Relaxed structures from a DFT study of the 180° domain wall on (100) in tetragonal PbTiO3

They can include metastable forms and reference structures, such as a clean host or a free molecule. Learned potentials proposed many of the starting structures, and made any amorphous part.

The unit cell (3 O, 1 Pb and 1 Ti atoms), relaxed in r2SCAN+rVV10:
5
Lattice="3.9053 0 0 0 3.9053 0 0 0 4.1329" pbc="T T T"
Pb 0 0 0.253
O 1.953 0 1.833
O 0 1.953 1.833
Ti 1.953 1.953 2.157
O 1.953 1.953 3.926

The unit cell (3 O, 1 Pb and 1 Ti atoms), relaxed in r2SCAN:
5
Lattice="3.9053 0 0 0 3.9053 0 0 0 4.2692" pbc="T T T"
Pb 0 0 0.323
O 1.953 0 1.874
O 0 1.953 1.874
Ti 1.953 1.953 2.256
O 1.953 1.953 4.005

The unit cell (3 O, 1 Pb and 1 Ti atoms), relaxed in PBEsol:
5
Lattice="3.9053 0 0 0 3.9053 0 0 0 4.1253" pbc="T T T"
Pb 0 0 0.25
O 1.953 0 1.832
O 0 1.953 1.832
Ti 1.953 1.953 2.149
O 1.953 1.953 3.921
